Relaxed structures: CoSn3 with Fe on 3 of 8 Co sites and Zn on 10 of 24 Sn sites

The cell and atoms relaxed within their starting symmetry. The learned potential PET-MAD chose the sites of any additives.

The crystal (Co5Fe3Sn14Zn10), relaxed in r2SCAN:
32
Lattice="6.1309 -0.0273 0.0027 -0.0273 6.1341 0.0119 -3.0448 -3.0207 16.7604" pbc="T T T"
Zn 1.842 1.217 0.117
Zn 4.269 4.901 0.073
Co -0.005 0.012 1.207
Fe 3.071 3.073 1.328
Zn 1.534 1.52 2.696
Sn 4.61 1.474 2.822
Sn 1.538 4.73 2.838
Sn 4.6 4.59 2.963
Sn 1.541 1.551 5.479
Sn 4.615 1.525 5.735
Sn 1.498 4.607 5.735
Zn 4.583 4.603 5.748
Co 3.063 0.006 7.151
Co -0.008 3.075 7.221
Zn 1.548 1.519 8.304
Zn 4.553 4.602 8.282
Zn 1.573 -1.516 8.435
Zn 4.57 1.507 8.466
Co 3.063 -0.011 9.579
Fe -0.01 3.079 9.629
Zn -1.563 1.531 10.999
Sn -1.531 -1.469 11.079
Sn 1.568 1.515 11.092
Sn 1.56 -1.53 11.268
Sn -1.561 1.552 13.737
Sn -1.452 -1.52 14.022
Zn 1.482 -1.527 13.981
Sn 1.462 1.578 14.019
Co -0.01 0.039 15.535
Fe 3.072 3.069 15.497
Sn 2.003 -1.046 16.64
Sn -2.004 1.094 16.726
